Relaxed point defects in K2CaOsO6 (Fm-3m)

Each is one defect in a periodic cell, named by the atoms that it adds and removes. Nearby atoms may have rearranged, and its site needn't be the most stable one. Unless it was free, the lattice is the bulk crystal's, which may come from another functional.

One O vacancy (Ca6K12O35Os6, net moment 0.3 μB), relaxed in r2SCAN+U:
59
Lattice="8.2979 4.149 -4.149 4.149 -8.2979 -4.149 -16.5959 20.7448 4.149" pbc="T T T"
O 8.356 0.04 -6.441
K 6.186 2.052 -6.313
O 8.34 -4.155 -5.994
Ca 4.216 -4.189 -4.169
O 2.346 -0.017 -4.175
Os 0.04 4.142 -4.152
O 1.898 4.145 -4.152
Ca 4.156 4.138 -4.152
Os 8.241 4.138 -4.152
O -1.824 12.398 -4.154
O -3.461 14.966 -4.166
O 4.242 -1.856 -4.141
Os 4.194 -0.004 -4.145
O 6.05 0.063 -4.094
O 4.182 1.846 -4.146
O 6.447 4.129 -4.149
O 0.029 5.981 -4.089
O 4.185 6.436 -4.118
Ca 0.028 8.283 -4.148
O 2.338 8.291 -4.124
O 0.054 10.59 -4.134
O 0.037 4.068 -2.291
O -4.132 8.287 -2.296
O 0.039 12.465 -2.311
O -4.192 16.572 -2.286
K 2.186 -2.179 -2.233
K -2.107 2.083 -2.18
K 2.165 2.145 -2.214
K -2.025 6.207 -2.069
K 2.114 6.226 -2.059
K -6.174 10.377 -2.093
K -2.046 10.36 -2.082
K -6.262 14.499 -1.974
K -6.263 18.671 -1.981
O -0.051 0.005 -1.869
O -4.183 4.111 -1.876
O -4.113 12.516 -1.864
K -1.992 14.44 -1.934
O 0.068 8.287 -1.841
O -2.245 4.069 -0.052
O -4.112 10.6 -0.064
Os -4.109 4.13 -0.004
O -4.059 5.975 -0.034
Os -8.28 8.292 -0.016
O -6.429 8.332 -0.032
Ca -4.107 8.299 0.002
O -8.334 10.147 -0.045
Ca -8.172 12.441 -0.002
O -5.98 12.436 -0.002
O -11.779 14.066 0.006
O -8.332 14.729 -0.002
O -10.116 16.633 -0.002
Os -8.276 16.592 0.007
O -6.429 16.553 0.024
O -8.244 18.45 0.004
Ca -8.243 20.763 0.008
O -12.478 20.737 1.872
K -10.275 14.592 2.209
O -12.436 16.541 2.273
